Relaxed structures from a DFT study of AlH3 adsorbed on W(110)

They can include metastable forms and reference structures, such as a clean host or a free molecule. Learned potentials proposed many of the starting structures, and made any amorphous part.

A slab (AlH3W64), relaxed in rev-vdW-DF2 with the first 32 atoms held:
68
Lattice="10.9878 0 0 -3.6626 10.3594 0 0 0 22.5" pbc="T T F"
W 0 0 6
W 2.747 0 6
W 5.494 0 6
W 8.241 0 6
W -0.916 2.59 6
W 1.831 2.59 6
W 4.578 2.59 6
W 7.325 2.59 6
W -1.831 5.18 6
W 0.916 5.18 6
W 3.663 5.18 6
W 6.41 5.18 6
W -2.747 7.769 6
W 0 7.769 6
W 2.747 7.769 6
W 5.494 7.769 6
W 0.916 1.295 8.243
W 3.663 1.295 8.243
W 6.41 1.295 8.243
W 9.156 1.295 8.243
W 0 3.885 8.243
W 2.747 3.885 8.243
W 5.494 3.885 8.243
W 8.241 3.885 8.243
W -0.916 6.475 8.243
W 1.831 6.475 8.243
W 4.578 6.475 8.243
W 7.325 6.475 8.243
W -1.831 9.064 8.243
W 0.916 9.064 8.243
W 3.663 9.064 8.243
W 6.41 9.064 8.243
W 5.504 -0.001 10.492
W 8.249 0.012 10.472
W -0.916 2.59 10.494
W 1.836 2.586 10.492
W 4.578 2.59 10.485
W 7.322 2.596 10.49
W 0.907 5.168 10.472
W 3.654 5.185 10.497
W 6.405 5.183 10.485
W 9.15 5.181 10.49
W -2.748 7.769 10.485
W 0.004 7.76 10.492
W 2.739 7.775 10.466
W 5.486 7.776 10.497
W -3.657 10.356 10.492
W -0.91 10.355 10.489
W 9.157 1.297 12.644
W -0.002 3.884 12.644
W 0.921 1.292 12.657
W 3.665 1.287 12.662
W 6.4 1.3 12.652
W 2.752 3.868 12.655
W 5.49 3.886 12.658
W 8.236 3.888 12.653
W -0.924 6.482 12.652
W 1.827 6.457 12.734
W 4.601 6.458 12.653
W 7.323 6.478 12.658
W -1.823 9.065 12.663
W 0.907 9.07 12.678
W 3.678 9.075 12.734
W 6.427 9.065 12.655
H 2.015 6.223 14.523
H 3.961 8.975 14.523
Al 2.456 7.975 14.835
H 2.363 8.04 16.414

A slab (AlH3W64), relaxed in rev-vdW-DF2 with the first 32 atoms held:
68
Lattice="10.9878 0 0 -3.6626 10.3594 0 0 0 22.5" pbc="T T F"
W 0 0 6
W 2.747 0 6
W 5.494 0 6
W 8.241 0 6
W -0.916 2.59 6
W 1.831 2.59 6
W 4.578 2.59 6
W 7.325 2.59 6
W -1.831 5.18 6
W 0.916 5.18 6
W 3.663 5.18 6
W 6.41 5.18 6
W -2.747 7.769 6
W 0 7.769 6
W 2.747 7.769 6
W 5.494 7.769 6
W 0.916 1.295 8.243
W 3.663 1.295 8.243
W 6.41 1.295 8.243
W 9.156 1.295 8.243
W 0 3.885 8.243
W 2.747 3.885 8.243
W 5.494 3.885 8.243
W 8.241 3.885 8.243
W -0.916 6.475 8.243
W 1.831 6.475 8.243
W 4.578 6.475 8.243
W 7.325 6.475 8.243
W -1.831 9.064 8.243
W 0.916 9.064 8.243
W 3.663 9.064 8.243
W 6.41 9.064 8.243
W 2.746 0.002 10.484
W 5.49 0.005 10.494
W 8.241 0 10.496
W 1.825 2.593 10.492
W 4.574 2.593 10.489
W 7.319 2.592 10.494
W 10.068 2.575 10.476
W -1.827 5.167 10.492
W 0.905 5.187 10.485
W 3.657 5.184 10.492
W 6.408 5.18 10.484
W -2.738 7.763 10.49
W 0.013 7.77 10.492
W 2.76 7.779 10.476
W 5.5 7.768 10.486
W -3.659 10.354 10.486
W 9.15 1.287 12.65
W 8.218 3.878 12.643
W 0.915 9.089 12.643
W 3.668 9.073 12.65
W 0.923 1.267 12.653
W 3.658 1.306 12.66
W 6.406 1.297 12.664
W -0.013 3.824 12.703
W 2.756 3.878 12.656
W 5.482 3.885 12.66
W -0.983 6.522 12.712
W 1.884 6.507 12.703
W 4.607 6.476 12.653
W 7.305 6.474 12.662
W -1.837 9.084 12.662
W 6.415 9.061 12.655
H -0.147 3.848 14.608
Al 0.505 5.47 14.619
H -0.93 6.484 14.626
H 1.816 6.626 14.608
